Relaxed structures from a DFT study of the 180° domain wall on (010) in polar orthorhombic (Pca21) HfO2

They can include metastable forms and reference structures, such as a clean host or a free molecule. Learned potentials proposed many of the starting structures, and made any amorphous part.

The unit cell (HfO2), relaxed in r2SCAN+rVV10:
{"group": "Pca2_1", "cell": {"a": 5.074, "b": 5.018, "c": 5.092}, "sites": [["Hf", "4a", 0.0317, 0.7677, 0.9984], ["O", "4a", 0.1291, 0.5744, 0.6348], ["O", "4a", 0.2392, 0.0422, 0.2468]]}

The unit cell (HfO2), relaxed in LDA:
{"group": "Pca2_1", "cell": {"a": 5.027, "b": 4.977, "c": 5.051}, "sites": [["Hf", "4a", 0.032, 0.7681, 0.9988], ["O", "4a", 0.1291, 0.5745, 0.636], ["O", "4a", 0.2392, 0.0423, 0.2452]]}

The unit cell (HfO2), relaxed in HSE06:
{"group": "Pca2_1", "cell": {"a": 5.088, "b": 5.034, "c": 5.106}, "sites": [["Hf", "4a", 0.0314, 0.767, 0.9965], ["O", "4a", 0.1325, 0.5714, 0.6383], ["O", "4a", 0.2375, 0.0398, 0.2452]]}

The unit cell (HfO2), relaxed in r2SCAN:
{"group": "Pca2_1", "cell": {"a": 5.089, "b": 5.03, "c": 5.105}, "sites": [["Hf", "4a", 0.0316, 0.7674, 0.9977], ["O", "4a", 0.1308, 0.5727, 0.6364], ["O", "4a", 0.2379, 0.0411, 0.2459]]}

The unit cell (HfO2), relaxed in PBEsol:
{"group": "Pca2_1", "cell": {"a": 5.071, "b": 5.018, "c": 5.092}, "sites": [["Hf", "4a", 0.032, 0.7677, 0.9984], ["O", "4a", 0.13, 0.5736, 0.6363], ["O", "4a", 0.2385, 0.0418, 0.2453]]}
